Relaxed point defects in MgZr3N6Li4 (R-3m)

Each is one defect in a periodic cell, named by the atoms that it adds and removes. Nearby atoms may have rearranged, and its site needn't be the most stable one. Unless it was free, the lattice is the bulk crystal's, which may come from another functional.

One N vacancy (Li36Mg9N53Zr27), relaxed in r2SCAN:
125
Lattice="4.8832 8.4579 0 -9.7664 0 0 1.6277 12.217 16.0003" pbc="T T T"
Mg -4.87 2.827 0.013
Mg -1.628 2.757 0.035
Mg 1.615 2.827 0.013
Mg -6.511 5.646 0.021
Mg -3.31 5.669 0.035
Mg 0.054 5.67 0.035
Mg -1.628 8.443 0.013
Mg -4.89 8.454 0.021
Mg 1.634 8.454 0.021
N -6.51 3.761 1.337
N -3.253 3.761 1.329
N -0.001 3.761 1.329
N -4.885 6.58 1.333
N -1.627 6.576 1.329
N 1.631 6.58 1.333
N -3.257 9.397 1.337
N 0.002 9.397 1.337
N 3.256 9.396 1.333
Zr -1.628 4.699 2.541
Zr -1.628 10.338 2.54
Zr -4.885 4.696 2.563
Zr 1.63 4.696 2.563
Zr -3.254 7.521 2.563
Zr -0.001 7.521 2.563
Zr 3.256 7.518 2.559
Zr 1.625 10.337 2.563
Zr 4.887 10.337 2.563
N -6.511 5.638 3.778
N -3.256 5.639 3.776
N 0 5.639 3.776
N -4.884 8.458 3.778
N -1.628 8.456 3.776
N 1.627 8.458 3.778
N -3.258 11.278 3.776
N 0.001 11.278 3.777
N 3.255 11.277 3.776
Li -6.511 3.753 4.642
Li -3.25 3.762 4.64
Li -0.006 3.763 4.64
Li -4.882 6.578 4.644
Li -1.627 6.572 4.64
Li 1.626 6.578 4.644
Li -3.25 9.401 4.642
Li -0.005 9.401 4.642
Li 3.255 9.399 4.644
Li -6.513 5.637 5.905
Li -3.255 5.638 5.906
Li 0 5.639 5.908
Li -4.883 8.458 5.904
Li -1.627 8.453 5.905
Li 1.626 8.457 5.905
Li -3.26 11.28 5.905
Li 0.003 11.279 5.904
Li 3.256 11.278 5.906
N -8.139 6.578 6.785
N -4.883 6.579 6.783
N -1.627 6.578 6.786
N -6.51 9.398 6.783
N -3.255 9.398 6.782
N 0 9.397 6.783
N -4.883 12.218 6.786
N -1.628 12.217 6.783
N 1.629 12.218 6.784
Zr -6.511 7.518 7.996
Zr -3.256 7.518 7.996
Zr 0 7.518 7.999
Zr -4.883 10.337 7.996
Zr -1.629 10.337 7.993
Zr 1.628 10.337 7.995
Zr -3.256 13.157 7.999
Zr 0 13.157 7.995
Zr 3.255 13.157 8
N -4.883 8.458 9.217
N -1.628 8.46 9.218
N 1.628 8.459 9.219
N -3.254 11.276 9.218
N 0 11.277 9.214
N 3.254 11.276 9.219
N -1.626 14.096 9.219
N 1.626 14.096 9.219
N 4.883 14.097 9.224
Li -6.501 9.392 10.087
Li -3.264 9.393 10.086
Li 0 9.41 10.078
Li -4.883 12.211 10.085
Li -1.617 12.211 10.078
Li 1.617 12.211 10.078
Li -3.249 15.04 10.084
Li 0 15.047 10.087
Li 3.25 15.04 10.085
Li -6.538 11.288 11.34
Li -3.229 11.288 11.34
Li -1.624 14.067 11.34
Li 1.623 14.068 11.34
Li -3.279 16.934 11.34
Li 3.278 16.934 11.34
Li 0 11.277 11.362
Li -4.883 14.097 11.36
Li 0.001 16.916 11.377
N -6.5 9.392 12.237
N -3.265 9.392 12.236
N 0 9.399 12.225
N -4.883 12.203 12.217
N -1.627 12.217 12.225
N 1.628 12.217 12.225
N -3.243 15.044 12.217
N 0 15.049 12.237
N 3.243 15.044 12.217
Zr -4.884 10.415 13.379
Zr -1.696 15.937 13.377
Zr 1.694 15.937 13.379
Zr -8.142 10.339 13.451
Zr -1.626 10.339 13.451
Zr -6.52 13.152 13.48
Zr -3.247 13.151 13.48
Zr -0.001 13.153 13.451
Zr -4.884 15.986 13.48
N -6.499 11.273 14.657
N -3.269 11.274 14.658
N -0.001 11.277 14.662
N -4.885 14.096 14.658
N -1.632 14.108 14.658
N 1.63 14.108 14.657
N -3.248 16.906 14.658
N 3.246 16.906 14.658
